Relaxed structures: Fm-3m MgSe(100) on Pm-3m SrTiO3(100)

1 cell of MgSe(100) on 1 of SrTiO3(100), with [01-1] along [010]; the film is strained by +1.2% and +1.2% in the plane and −0.5% along its normal. The learned potential PET-MAD placed the film on the substrate, for up to three pairs of terminations. DFT then relaxed up to 6 Å on each side of the interface, with the rest of the substrate held and the rest of the film rigid, and the same atoms of each slab alone.

The interface (7 Mg, 15 O, 7 Se, 5 Sr and 5 Ti atoms), relaxed in r2SCAN+rVV10:
39
Lattice="3.902 0 0 0 3.902 0 0 0 50.4" pbc="T T F"
O 1.989 0.034 7.036
O 0.046 1.979 7.042
Ti 1.89 1.905 7.13
Sr 3.867 3.886 8.87
O 1.97 1.957 8.97
O 1.979 0.001 10.921
Ti 1.908 1.948 10.938
O 0.022 1.952 10.921
Sr 0 0 12.86
O 1.951 1.951 12.86
O 1.951 0 14.811
O 0 1.951 14.811
Ti 1.951 1.951 14.811
Sr 0 0 16.762
O 1.951 1.951 16.762
O 1.951 0 18.713
O 0 1.951 18.713
Ti 1.951 1.951 18.713
Sr 3.901 3.9 20.613
O 1.952 1.952 20.656
O 1.952 0.001 22.587
Ti 1.947 1.948 22.645
O 0.002 1.952 22.587
Sr 3.9 3.9 24.295
O 1.952 1.952 24.6
Mg 1.952 1.952 26.799
Se 0.001 0.001 27.144
Se 1.952 1.952 29.717
Mg 0.001 0.002 29.809
Se 0.002 0.001 32.469
Mg 1.953 1.952 32.469
Mg 0.002 0.001 35.181
Se 1.953 1.952 35.181
Se 0.002 0.001 37.894
Mg 1.953 1.952 37.894
Se 1.952 1.949 40.566
Mg 0.005 0.003 40.665
Mg 1.956 1.95 43.181
Se 0.005 3.897 43.387

The strained slab of Fm-3m MgSe(100) alone (7 Mg and 7 Se atoms), relaxed in r2SCAN+rVV10:
14
Lattice="3.902 0 0 0 3.902 0 0 0 30.24" pbc="T T F"
Se 0.002 0.004 6.889
Mg 1.953 1.955 7.118
Mg 0.003 0.004 9.633
Se 1.954 1.955 9.722
Se 0.003 0.005 12.407
Mg 1.954 1.956 12.407
Mg 0.003 0.005 15.12
Se 1.954 1.956 15.12
Se 0.003 0.005 17.833
Mg 1.954 1.956 17.833
Se 1.954 1.953 20.504
Mg 0.007 0.007 20.604
Mg 1.958 1.954 23.12
Se 0.007 3.901 23.326

The interface (7 Mg, 15 O, 7 Se, 5 Sr and 5 Ti atoms), relaxed in r2SCAN+rVV10:
39
Lattice="3.902 0 0 0 3.902 0 0 0 50.4" pbc="T T F"
O 1.948 1.948 7.033
Sr 0.004 0.002 7.242
Ti 1.952 1.952 8.934
O 3.901 1.949 8.979
O 1.95 3.9 8.978
O 1.95 1.949 10.945
Sr 0.002 0.001 10.987
O 1.951 0 12.88
O 0 1.951 12.88
Ti 1.951 1.951 12.88
Sr 0 0 14.831
O 1.951 1.951 14.831
O 1.951 0 16.782
O 0 1.951 16.782
Ti 1.951 1.951 16.782
Sr 0 0 18.733
O 1.951 1.951 18.733
O 0.002 1.942 20.693
Ti 1.944 1.992 20.677
O 1.953 3.891 20.661
Sr 3.899 0.071 22.632
O 1.953 1.915 22.63
O 1.949 3.83 24.326
Ti 1.949 2.069 24.551
O 3.901 1.721 24.824
Mg 3.901 0.92 26.902
Se 1.95 2.807 27.157
Se 3.901 0.763 29.762
Mg 1.949 2.696 29.834
Mg 3.901 0.774 32.504
Se 1.95 2.725 32.504
Se 3.901 0.774 35.216
Mg 1.95 2.725 35.216
Mg 3.901 0.774 37.928
Se 1.95 2.725 37.928
Se 3.901 0.771 40.6
Mg 1.954 2.727 40.7
Mg 0.003 0.772 43.216
Se 1.954 2.719 43.422
